Relaxed structures from a DFT study of an adlayer of Cp on Si-terminated tetragonal WSi2(112)

They can include metastable forms and reference structures, such as a clean host or a free molecule. Learned potentials proposed many of the starting structures, and made any amorphous part.

A slab (C25H25Si80W32), relaxed in rev-vdW-DF2 with the first 64 atoms held:
162
Lattice="12.8777 0 0 -0.055 12.8776 0 0 0 27.5" pbc="T T F"
Si 3.079 3.092 6
Si 9.518 3.092 6
Si 6.285 6.311 6
Si 12.723 6.311 6
Si 3.051 9.531 6
Si 9.49 9.531 6
Si 6.257 12.75 6
Si 12.696 12.75 6
Si 5.51 2.3 6.67
Si 11.949 2.3 6.67
Si 2.277 5.519 6.67
Si 8.715 5.519 6.67
Si 5.482 8.739 6.67
Si 11.921 8.739 6.67
Si 2.249 11.958 6.67
Si 8.688 11.958 6.67
W 1.479 1.485 7.322
W 7.918 1.485 7.322
W 4.685 4.705 7.322
W 11.123 4.705 7.322
W 1.451 7.924 7.322
W 7.89 7.924 7.322
W 4.657 11.144 7.322
W 11.096 11.144 7.322
Si 3.887 0.671 7.973
Si 10.326 0.671 7.973
Si 0.654 3.89 7.973
Si 7.093 3.89 7.973
Si 3.86 7.109 7.973
Si 10.299 7.109 7.973
Si 0.626 10.329 7.973
Si 7.065 10.329 7.973
Si 3.085 3.098 8.643
Si 9.524 3.098 8.643
Si 6.29 6.317 8.643
Si 12.729 6.317 8.643
Si 3.057 9.537 8.643
Si 9.496 9.537 8.643
Si 6.263 12.756 8.643
Si 12.702 12.756 8.643
W 5.493 2.283 9.294
W 11.932 2.283 9.294
W 2.26 5.503 9.294
W 8.699 5.503 9.294
W 5.465 8.722 9.294
W 11.904 8.722 9.294
W 2.232 11.941 9.294
W 8.671 11.941 9.294
Si 1.462 1.469 9.946
Si 7.901 1.469 9.946
Si 4.668 4.688 9.946
Si 11.107 4.688 9.946
Si 1.435 7.907 9.946
Si 7.874 7.907 9.946
Si 4.64 11.127 9.946
Si 11.079 11.127 9.946
Si 3.893 0.676 10.616
Si 10.332 0.676 10.616
Si 0.66 3.896 10.616
Si 7.099 3.896 10.616
Si 3.866 7.115 10.616
Si 10.304 7.115 10.616
Si 0.632 10.335 10.616
Si 7.071 10.335 10.616
W 9.501 3.087 11.219
W 3.085 3.098 11.259
W 6.29 6.309 11.263
W 12.743 6.324 11.257
W 3.058 9.541 11.267
W 9.502 9.542 11.283
W 6.262 12.765 11.269
W 12.7 12.753 11.266
Si 5.506 2.308 11.869
Si 11.932 2.311 11.89
Si 2.275 5.514 11.887
Si 8.719 5.498 11.885
Si 5.474 8.748 11.902
Si 11.915 8.737 11.897
Si 2.256 11.953 11.887
Si 8.689 11.958 11.9
Si 7.921 1.49 12.656
Si 7.866 7.888 12.668
Si 11.078 11.118 12.743
Si 1.448 1.47 12.772
Si 4.658 4.697 12.774
Si 1.438 7.904 12.757
Si 10.993 4.578 12.946
Si 4.638 11.127 12.855
W 10.348 0.724 13.145
W 0.666 3.908 13.147
W 3.872 7.134 13.143
W 10.319 7.134 13.138
W 7.114 10.35 13.144
W 3.902 0.711 13.154
W 7.134 3.929 13.18
W 0.657 10.346 13.151
Si 3.02 3.082 13.871
Si 6.262 6.282 13.87
Si 12.687 6.27 13.864
Si 3.024 9.484 13.891
Si 6.27 12.711 13.88
Si 12.628 12.735 13.88
Si 9.287 9.3 14.028
Si 9.325 2.899 14.157
Si 5.592 2.295 14.322
Si 11.869 2.514 14.512
Si 8.926 5.467 14.502
Si 2.321 5.587 14.505
Si 5.682 8.672 14.521
Si 11.982 8.78 14.479
Si 8.816 11.976 14.487
Si 2.154 12.15 14.491
C 9.718 9.692 15.879
C 9.581 3.185 16.061
C 11.199 9.398 16.196
C 9.433 11.174 16.198
C 11.091 2.951 16.316
C 9.32 4.696 16.297
C 2.202 5.319 16.444
H 9.022 9.011 16.392
H 1.543 4.438 16.461
H 4.748 7.582 16.451
C 5.463 8.418 16.455
C 2.29 12.255 16.472
H 8.924 2.529 16.655
C 11.71 10.719 16.668
C 10.758 11.677 16.667
H 4.562 12.268 16.671
H 0.321 0.381 16.796
H 4.202 4.283 16.809
C 11.571 4.257 16.847
C 10.613 5.205 16.834
H 2.054 11.24 16.827
C 3.625 12.802 16.813
C 1.404 0.463 16.851
H 8.446 4.899 16.94
H 0.696 6.969 16.915
H 7.379 7.272 16.916
H 11.336 8.595 16.944
H 4.019 10.113 16.862
H 8.622 11.313 16.936
H 11.305 2.095 16.978
H 12.744 10.872 16.978
H 10.916 12.714 16.97
C 3.531 5.102 17.067
H 10.761 6.243 17.141
C 1.674 6.532 17.118
C 6.756 8.142 17.123
C 4.979 9.658 17.09
C 3.532 1.21 17.247
H 12.59 4.424 17.193
C 2.124 1.546 17.268
H 4.34 1.885 17.532
H 1.714 2.5 17.598
C 3.759 6.098 17.97
C 2.612 6.991 17.994
C 7.016 9.153 18.004
C 5.917 10.1 17.978
H 4.658 6.228 18.572
H 2.532 7.881 18.617
H 7.902 9.244 18.634
H 5.853 11.004 18.584

A slab (C25H25Si80W32), relaxed in rev-vdW-DF2 with the first 64 atoms held:
162
Lattice="12.8777 0 0 -0.055 12.8776 0 0 0 27.5" pbc="T T F"
Si 3.079 3.092 6
Si 9.518 3.092 6
Si 6.285 6.311 6
Si 12.723 6.311 6
Si 3.051 9.531 6
Si 9.49 9.531 6
Si 6.257 12.75 6
Si 12.696 12.75 6
Si 5.51 2.3 6.67
Si 11.949 2.3 6.67
Si 2.277 5.519 6.67
Si 8.715 5.519 6.67
Si 5.482 8.739 6.67
Si 11.921 8.739 6.67
Si 2.249 11.958 6.67
Si 8.688 11.958 6.67
W 1.479 1.485 7.322
W 7.918 1.485 7.322
W 4.685 4.705 7.322
W 11.123 4.705 7.322
W 1.451 7.924 7.322
W 7.89 7.924 7.322
W 4.657 11.144 7.322
W 11.096 11.144 7.322
Si 3.887 0.671 7.973
Si 10.326 0.671 7.973
Si 0.654 3.89 7.973
Si 7.093 3.89 7.973
Si 3.86 7.109 7.973
Si 10.299 7.109 7.973
Si 0.626 10.329 7.973
Si 7.065 10.329 7.973
Si 3.085 3.098 8.643
Si 9.524 3.098 8.643
Si 6.29 6.317 8.643
Si 12.729 6.317 8.643
Si 3.057 9.537 8.643
Si 9.496 9.537 8.643
Si 6.263 12.756 8.643
Si 12.702 12.756 8.643
W 5.493 2.283 9.294
W 11.932 2.283 9.294
W 2.26 5.503 9.294
W 8.699 5.503 9.294
W 5.465 8.722 9.294
W 11.904 8.722 9.294
W 2.232 11.941 9.294
W 8.671 11.941 9.294
Si 1.462 1.469 9.946
Si 7.901 1.469 9.946
Si 4.668 4.688 9.946
Si 11.107 4.688 9.946
Si 1.435 7.907 9.946
Si 7.874 7.907 9.946
Si 4.64 11.127 9.946
Si 11.079 11.127 9.946
Si 3.893 0.676 10.616
Si 10.332 0.676 10.616
Si 0.66 3.896 10.616
Si 7.099 3.896 10.616
Si 3.866 7.115 10.616
Si 10.304 7.115 10.616
Si 0.632 10.335 10.616
Si 7.071 10.335 10.616
W 12.721 6.308 11.219
W 12.69 12.745 11.222
W 3.094 3.107 11.253
W 9.525 3.101 11.263
W 6.293 6.322 11.259
W 3.066 9.543 11.254
W 9.49 9.541 11.262
W 6.266 12.752 11.28
Si 5.511 2.297 11.886
Si 11.96 2.287 11.892
Si 2.259 5.529 11.883
Si 8.717 5.526 11.887
Si 5.492 8.73 11.874
Si 11.936 8.729 11.889
Si 2.228 11.972 11.887
Si 8.691 11.955 11.889
Si 11.129 4.703 12.675
Si 4.635 11.142 12.743
Si 11.088 11.143 12.685
Si 7.897 1.478 12.82
Si 4.663 4.682 12.779
Si 7.886 7.891 12.813
Si 1.355 1.366 12.94
Si 1.331 7.802 12.944
W 10.365 0.697 13.133
W 0.678 3.93 13.147
W 7.112 3.916 13.136
W 10.357 7.13 13.127
W 0.643 10.373 13.145
W 3.907 0.69 13.159
W 3.888 7.128 13.169
W 7.095 10.358 13.183
Si 3.011 3.064 13.862
Si 9.516 3.052 13.872
Si 6.282 6.26 13.88
Si 2.968 9.531 13.861
Si 9.489 9.486 13.854
Si 6.226 12.747 13.906
Si 12.532 6.11 14.165
Si 12.476 12.549 14.162
Si 5.403 8.869 14.327
Si 12.121 2.251 14.488
Si 5.431 2.454 14.495
Si 8.907 5.444 14.483
Si 2.213 5.676 14.48
Si 12.107 8.679 14.488
Si 8.728 12.049 14.505
Si 2.165 12.132 14.482
C -0.019 6.423 16.062
C 12.777 12.86 16.058
H 4.931 4.948 16.239
C 12.596 1.5 16.273
C 1.501 6.19 16.267
C 12.602 7.936 16.283
C 1.414 12.614 16.263
C 5.653 2.781 16.402
H 6.742 2.983 16.397
C 9.076 5.681 16.422
H 8.208 7.792 16.398
H 9.954 11.325 16.406
C 8.971 11.838 16.43
H 10.149 5.933 16.478
C 2.001 1.062 16.669
C 1.052 2.019 16.685
H 12.243 5.771 16.702
C 2.013 7.52 16.706
C 1.049 8.464 16.72
H 12.136 12.221 16.685
H 9.723 1.092 16.845
C 4.883 4.003 16.779
C 8.168 6.79 16.822
H 3.053 1.227 16.881
H 1.238 3.071 16.911
H 3.064 7.7 16.945
H 7.641 10.049 16.91
H 11.781 1.733 16.978
H 1.738 5.367 16.961
H 11.772 8.157 16.976
H 1.212 9.514 16.972
H 1.653 11.797 16.965
C 9.068 0.272 17.133
C 7.933 11.067 17.16
H 9.146 3.565 17.265
C 8.668 4.544 17.279
H 5.685 0.777 17.477
C 5.305 1.795 17.454
C 7.302 6.32 17.767
C 4.189 3.744 17.924
C 8.152 0.261 18.137
C 7.62 4.935 18.059
H 6.495 6.885 18.233
C 7.424 11.847 18.152
C 4.47 2.386 18.354
H 3.544 4.445 18.455
H 7.933 1.085 18.815
H 7.081 4.31 18.769
H 6.637 11.562 18.85
H 4.041 1.911 19.237

A slab (C30H30Si80W32), relaxed in rev-vdW-DF2 with the first 64 atoms held:
172
Lattice="12.8777 0 0 -0.055 12.8776 0 0 0 27.5" pbc="T T F"
Si 3.079 3.092 6
Si 9.518 3.092 6
Si 6.285 6.311 6
Si 12.723 6.311 6
Si 3.051 9.531 6
Si 9.49 9.531 6
Si 6.257 12.75 6
Si 12.696 12.75 6
Si 5.51 2.3 6.67
Si 11.949 2.3 6.67
Si 2.277 5.519 6.67
Si 8.715 5.519 6.67
Si 5.482 8.739 6.67
Si 11.921 8.739 6.67
Si 2.249 11.958 6.67
Si 8.688 11.958 6.67
W 1.479 1.485 7.322
W 7.918 1.485 7.322
W 4.685 4.705 7.322
W 11.123 4.705 7.322
W 1.451 7.924 7.322
W 7.89 7.924 7.322
W 4.657 11.144 7.322
W 11.096 11.144 7.322
Si 3.887 0.671 7.973
Si 10.326 0.671 7.973
Si 0.654 3.89 7.973
Si 7.093 3.89 7.973
Si 3.86 7.109 7.973
Si 10.299 7.109 7.973
Si 0.626 10.329 7.973
Si 7.065 10.329 7.973
Si 3.085 3.098 8.643
Si 9.524 3.098 8.643
Si 6.29 6.317 8.643
Si 12.729 6.317 8.643
Si 3.057 9.537 8.643
Si 9.496 9.537 8.643
Si 6.263 12.756 8.643
Si 12.702 12.756 8.643
W 5.493 2.283 9.294
W 11.932 2.283 9.294
W 2.26 5.503 9.294
W 8.699 5.503 9.294
W 5.465 8.722 9.294
W 11.904 8.722 9.294
W 2.232 11.941 9.294
W 8.671 11.941 9.294
Si 1.462 1.469 9.946
Si 7.901 1.469 9.946
Si 4.668 4.688 9.946
Si 11.107 4.688 9.946
Si 1.435 7.907 9.946
Si 7.874 7.907 9.946
Si 4.64 11.127 9.946
Si 11.079 11.127 9.946
Si 3.893 0.676 10.616
Si 10.332 0.676 10.616
Si 0.66 3.896 10.616
Si 7.099 3.896 10.616
Si 3.866 7.115 10.616
Si 10.304 7.115 10.616
Si 0.632 10.335 10.616
Si 7.071 10.335 10.616
W 3.086 3.098 11.249
W 6.289 6.309 11.248
W 3.059 9.536 11.249
W 6.262 12.748 11.248
W 9.516 3.099 11.277
W 12.729 6.316 11.269
W 9.488 9.538 11.277
W 12.701 12.755 11.269
Si 5.512 2.298 11.865
Si 11.952 2.295 11.884
Si 2.268 5.526 11.874
Si 8.713 5.516 11.879
Si 5.484 8.737 11.865
Si 11.924 8.734 11.885
Si 2.24 11.965 11.875
Si 8.686 11.956 11.878
Si 1.447 1.456 12.806
Si 7.901 1.452 12.78
Si 4.657 4.689 12.754
Si 11.108 4.684 12.787
Si 1.419 7.895 12.803
Si 7.874 7.891 12.779
Si 4.63 11.128 12.754
Si 11.081 11.123 12.787
W 0.677 3.911 13.143
W 0.65 10.35 13.143
W 3.918 0.703 13.157
W 10.344 0.684 13.157
W 7.115 3.917 13.184
W 3.891 7.141 13.157
W 10.316 7.123 13.158
W 7.088 10.356 13.185
Si 3.038 3.057 13.844
Si 3.011 9.494 13.842
Si 9.509 3.065 13.899
Si 6.276 6.282 13.864
Si 12.702 6.267 13.898
Si 9.482 9.504 13.899
Si 6.25 12.721 13.864
Si 12.675 12.705 13.898
Si 5.557 2.305 14.332
Si 5.532 8.742 14.332
Si 12.004 2.328 14.488
Si 2.461 5.425 14.484
Si 8.744 5.583 14.505
Si 11.975 8.771 14.489
Si 2.444 11.857 14.485
Si 8.72 12.02 14.503
H 3.973 5.602 16.305
H 3.951 12.097 16.307
H 8.01 1.456 16.407
C 12.157 2.364 16.428
C 2.887 5.423 16.395
H 7.966 7.892 16.415
C 12.131 8.793 16.428
C 2.875 11.861 16.396
H 0.378 2.327 16.527
C 8.476 5.675 16.457
H 0.351 8.716 16.525
C 8.463 12.116 16.455
H 11.909 4.613 16.643
C 7.682 0.447 16.65
C 7.638 6.881 16.653
H 11.954 11.047 16.653
H 2.12 1.073 16.8
H 9.508 5.732 16.829
H 2.186 7.558 16.765
H 9.498 12.174 16.819
H 3.05 9.655 16.928
H 11.635 0.236 17.022
H 2.941 3.219 16.955
H 7.957 3.526 16.976
C 11.572 3.625 16.953
C 7.639 4.565 16.952
H 11.544 6.68 17.014
H 7.946 9.97 16.986
C 11.587 10.069 16.959
C 7.627 11.009 16.958
C 2.122 0.022 17.084
C 2.131 6.513 17.064
C 2.583 10.617 17.142
C 6.468 0.063 17.16
C 11.434 1.297 17.155
C 2.526 4.207 17.155
C 6.423 6.495 17.157
C 11.374 7.746 17.15
C 6.426 5.058 17.341
C 6.416 11.505 17.35
H 5.633 0.727 17.39
H 5.587 7.157 17.386
H 5.589 4.474 17.726
H 5.579 10.923 17.739
C 10.612 3.313 17.869
C 10.616 9.784 17.872
C 10.522 1.868 17.99
C 10.479 8.342 17.986
C 1.628 4.543 18.124
C 1.376 5.971 18.063
C 1.675 10.892 18.121
C 1.348 12.307 18.08
H 10.004 4.019 18.433
H 10.029 10.506 18.438
H 9.824 1.341 18.641
H 9.764 7.834 18.634
H 0.688 6.512 18.711
H 0.638 12.804 18.74
H 1.157 3.859 18.83
H 1.245 10.176 18.821

A slab (C30H30Si80W32), relaxed in rev-vdW-DF2 with the first 64 atoms held:
172
Lattice="12.8777 0 0 -0.055 12.8776 0 0 0 27.5" pbc="T T F"
Si 3.079 3.092 6
Si 9.518 3.092 6
Si 6.285 6.311 6
Si 12.723 6.311 6
Si 3.051 9.531 6
Si 9.49 9.531 6
Si 6.257 12.75 6
Si 12.696 12.75 6
Si 5.51 2.3 6.67
Si 11.949 2.3 6.67
Si 2.277 5.519 6.67
Si 8.715 5.519 6.67
Si 5.482 8.739 6.67
Si 11.921 8.739 6.67
Si 2.249 11.958 6.67
Si 8.688 11.958 6.67
W 1.479 1.485 7.322
W 7.918 1.485 7.322
W 4.685 4.705 7.322
W 11.123 4.705 7.322
W 1.451 7.924 7.322
W 7.89 7.924 7.322
W 4.657 11.144 7.322
W 11.096 11.144 7.322
Si 3.887 0.671 7.973
Si 10.326 0.671 7.973
Si 0.654 3.89 7.973
Si 7.093 3.89 7.973
Si 3.86 7.109 7.973
Si 10.299 7.109 7.973
Si 0.626 10.329 7.973
Si 7.065 10.329 7.973
Si 3.085 3.098 8.643
Si 9.524 3.098 8.643
Si 6.29 6.317 8.643
Si 12.729 6.317 8.643
Si 3.057 9.537 8.643
Si 9.496 9.537 8.643
Si 6.263 12.756 8.643
Si 12.702 12.756 8.643
W 5.493 2.283 9.294
W 11.932 2.283 9.294
W 2.26 5.503 9.294
W 8.699 5.503 9.294
W 5.465 8.722 9.294
W 11.904 8.722 9.294
W 2.232 11.941 9.294
W 8.671 11.941 9.294
Si 1.462 1.469 9.946
Si 7.901 1.469 9.946
Si 4.668 4.688 9.946
Si 11.107 4.688 9.946
Si 1.435 7.907 9.946
Si 7.874 7.907 9.946
Si 4.64 11.127 9.946
Si 11.079 11.127 9.946
Si 3.893 0.676 10.616
Si 10.332 0.676 10.616
Si 0.66 3.896 10.616
Si 7.099 3.896 10.616
Si 3.866 7.115 10.616
Si 10.304 7.115 10.616
Si 0.632 10.335 10.616
Si 7.071 10.335 10.616
W 6.29 6.309 11.249
W 6.262 12.747 11.249
W 3.085 3.1 11.254
W 9.515 3.098 11.277
W 12.73 6.316 11.272
W 3.057 9.539 11.254
W 9.488 9.536 11.277
W 12.702 12.755 11.271
Si 5.515 2.299 11.864
Si 11.948 2.296 11.884
Si 2.274 5.52 11.873
Si 8.712 5.517 11.879
Si 5.488 8.738 11.864
Si 11.92 8.734 11.884
Si 2.247 11.959 11.873
Si 8.684 11.956 11.879
Si 1.455 1.466 12.79
Si 7.899 1.453 12.785
Si 4.653 4.695 12.764
Si 11.107 4.685 12.78
Si 1.427 7.905 12.789
Si 7.872 7.892 12.784
Si 4.626 11.133 12.763
Si 11.08 11.124 12.78
W 3.917 0.706 13.148
W 0.673 3.911 13.148
W 3.889 7.145 13.148
W 0.645 10.349 13.147
W 10.346 0.681 13.158
W 7.118 3.917 13.183
W 10.319 7.12 13.158
W 7.09 10.355 13.183
Si 3.027 3.089 13.86
Si 9.507 3.066 13.898
Si 6.267 6.288 13.868
Si 12.699 6.279 13.894
Si 3.001 9.527 13.858
Si 9.479 9.505 13.898
Si 6.239 12.727 13.868
Si 12.672 12.718 13.893
Si 5.505 2.353 14.328
Si 5.481 8.789 14.328
Si 11.982 2.342 14.49
Si 2.327 5.57 14.48
Si 8.74 5.583 14.504
Si 11.952 8.784 14.49
Si 2.308 11.999 14.48
Si 8.711 12.023 14.503
H 3.846 5.283 16.273
H 3.839 11.742 16.265
H 7.969 1.431 16.416
C 12.14 2.299 16.429
C 2.781 5.565 16.383
H 7.944 7.869 16.421
C 12.112 8.745 16.428
C 2.767 11.989 16.381
H 0.359 2.2 16.517
C 8.465 5.654 16.458
H 0.331 8.644 16.515
C 8.436 12.095 16.457
C 7.644 0.419 16.647
H 3 1.376 16.606
H 3.034 7.824 16.583
H 11.935 4.545 16.709
C 7.619 6.855 16.65
H 11.915 10.992 16.7
H 9.495 5.708 16.835
H 9.467 12.151 16.833
C 7.626 4.537 16.932
C 7.598 10.979 16.933
H 11.587 0.166 16.97
C 2.574 0.449 16.988
H 7.952 3.501 16.958
C 11.582 3.556 16.992
H 11.552 6.616 16.976
C 2.577 6.916 16.976
H 7.924 9.943 16.96
C 11.558 10.005 16.986
C 6.422 0.023 17.127
C 11.396 1.226 17.123
H 1.942 3.584 17.122
C 6.396 6.459 17.129
C 11.365 7.677 17.126
H 1.994 9.974 17.099
C 2.016 11.052 17.246
H 5.574 0.674 17.34
C 1.999 4.663 17.257
C 6.404 5.023 17.305
H 5.548 7.111 17.344
C 6.376 11.464 17.305
H 5.567 4.432 17.678
H 5.539 10.873 17.678
C 10.608 3.237 17.891
C 10.584 9.693 17.888
C 10.494 1.791 17.974
C 1.738 6.801 18.043
C 10.465 8.248 17.976
C 1.74 0.294 18.055
C 1.377 5.404 18.216
C 1.372 11.763 18.215
H 10.005 3.939 18.465
H 9.984 10.4 18.46
H 9.79 1.259 18.614
H 9.759 7.721 18.618
H 1.353 1.091 18.69
H 1.378 7.616 18.671
H 0.704 5.024 18.984
H 0.713 11.353 18.979

A slab (C30H30Si80W32), relaxed in rev-vdW-DF2 with the first 64 atoms held:
172
Lattice="12.8777 0 0 -0.055 12.8776 0 0 0 27.5" pbc="T T F"
Si 3.079 3.092 6
Si 9.518 3.092 6
Si 6.285 6.311 6
Si 12.723 6.311 6
Si 3.051 9.531 6
Si 9.49 9.531 6
Si 6.257 12.75 6
Si 12.696 12.75 6
Si 5.51 2.3 6.67
Si 11.949 2.3 6.67
Si 2.277 5.519 6.67
Si 8.715 5.519 6.67
Si 5.482 8.739 6.67
Si 11.921 8.739 6.67
Si 2.249 11.958 6.67
Si 8.688 11.958 6.67
W 1.479 1.485 7.322
W 7.918 1.485 7.322
W 4.685 4.705 7.322
W 11.123 4.705 7.322
W 1.451 7.924 7.322
W 7.89 7.924 7.322
W 4.657 11.144 7.322
W 11.096 11.144 7.322
Si 3.887 0.671 7.973
Si 10.326 0.671 7.973
Si 0.654 3.89 7.973
Si 7.093 3.89 7.973
Si 3.86 7.109 7.973
Si 10.299 7.109 7.973
Si 0.626 10.329 7.973
Si 7.065 10.329 7.973
Si 3.085 3.098 8.643
Si 9.524 3.098 8.643
Si 6.29 6.317 8.643
Si 12.729 6.317 8.643
Si 3.057 9.537 8.643
Si 9.496 9.537 8.643
Si 6.263 12.756 8.643
Si 12.702 12.756 8.643
W 5.493 2.283 9.294
W 11.932 2.283 9.294
W 2.26 5.503 9.294
W 8.699 5.503 9.294
W 5.465 8.722 9.294
W 11.904 8.722 9.294
W 2.232 11.941 9.294
W 8.671 11.941 9.294
Si 1.462 1.469 9.946
Si 7.901 1.469 9.946
Si 4.668 4.688 9.946
Si 11.107 4.688 9.946
Si 1.435 7.907 9.946
Si 7.874 7.907 9.946
Si 4.64 11.127 9.946
Si 11.079 11.127 9.946
Si 3.893 0.676 10.616
Si 10.332 0.676 10.616
Si 0.66 3.896 10.616
Si 7.099 3.896 10.616
Si 3.866 7.115 10.616
Si 10.304 7.115 10.616
Si 0.632 10.335 10.616
Si 7.071 10.335 10.616
W 3.087 3.097 11.248
W 6.289 6.308 11.248
W 3.059 9.535 11.247
W 6.262 12.748 11.249
W 9.516 3.098 11.276
W 12.729 6.316 11.268
W 9.488 9.537 11.277
W 12.702 12.754 11.268
Si 5.512 2.298 11.865
Si 11.952 2.295 11.884
Si 2.269 5.525 11.875
Si 8.714 5.516 11.879
Si 5.484 8.737 11.864
Si 11.924 8.734 11.885
Si 2.241 11.965 11.877
Si 8.686 11.955 11.878
Si 1.447 1.454 12.805
Si 7.902 1.451 12.78
Si 4.658 4.687 12.755
Si 11.11 4.682 12.788
Si 1.419 7.893 12.801
Si 7.875 7.889 12.779
Si 4.631 11.126 12.756
Si 11.082 11.122 12.787
W 0.678 3.91 13.142
W 0.651 10.349 13.143
W 3.919 0.701 13.16
W 10.345 0.683 13.156
W 7.115 3.916 13.184
W 3.891 7.14 13.159
W 10.317 7.122 13.157
W 7.088 10.355 13.184
Si 3.04 3.053 13.841
Si 3.012 9.488 13.839
Si 9.512 3.061 13.899
Si 6.281 6.279 13.865
Si 12.705 6.263 13.897
Si 9.485 9.5 13.899
Si 6.254 12.718 13.866
Si 12.677 12.7 13.897
Si 5.569 2.294 14.332
Si 5.545 8.729 14.33
Si 12.022 2.308 14.485
Si 2.474 5.414 14.486
Si 8.76 5.567 14.504
Si 11.991 8.752 14.487
Si 2.464 11.839 14.492
Si 8.735 12.005 14.502
H 3.987 5.583 16.307
H 3.941 12.143 16.337
H 8.023 1.435 16.418
C 12.183 2.353 16.424
C 2.902 5.392 16.397
H 7.964 7.867 16.425
C 12.148 8.773 16.426
C 2.888 11.82 16.409
H 0.406 2.341 16.514
C 8.493 5.654 16.456
H 0.37 8.719 16.519
C 8.483 12.096 16.454
H 11.898 4.597 16.63
H 11.926 11.023 16.648
C 7.698 0.424 16.656
C 7.644 6.853 16.657
H 9.525 5.72 16.827
H 2.182 7.514 16.814
H 3.234 9.611 16.844
H 9.519 12.156 16.816
H 1.972 0.943 16.911
H 2.978 3.175 16.916
C 11.58 3.606 16.947
C 7.665 4.535 16.946
H 11.706 0.218 17.034
H 7.992 3.499 16.965
H 11.606 6.65 17.016
H 7.971 9.946 16.972
C 11.581 10.039 16.959
C 7.65 10.984 16.952
C 2.558 4.157 17.137
C 2.139 6.461 17.091
C 2.693 10.524 17.098
C 1.999 12.759 17.14
C 6.486 0.033 17.165
C 11.486 1.276 17.162
C 6.432 6.453 17.159
C 11.415 7.712 17.151
C 6.447 5.016 17.337
C 6.438 11.474 17.347
H 5.651 0.694 17.4
H 5.59 7.107 17.392
H 5.615 4.423 17.718
H 5.603 10.888 17.732
C 10.632 3.281 17.872
C 10.62 9.735 17.877
C 10.569 1.835 18
C 10.513 8.291 17.992
C 1.663 4.467 18.118
C 1.397 5.894 18.084
C 1.762 10.682 18.081
C 1.327 12.067 18.104
H 10.014 3.979 18.435
H 10.02 10.446 18.443
H 9.812 7.769 18.644
H 9.885 1.299 18.659
H 0.707 6.416 18.747
H 1.391 9.902 18.747
H 1.202 3.765 18.814
H 0.581 12.475 18.785
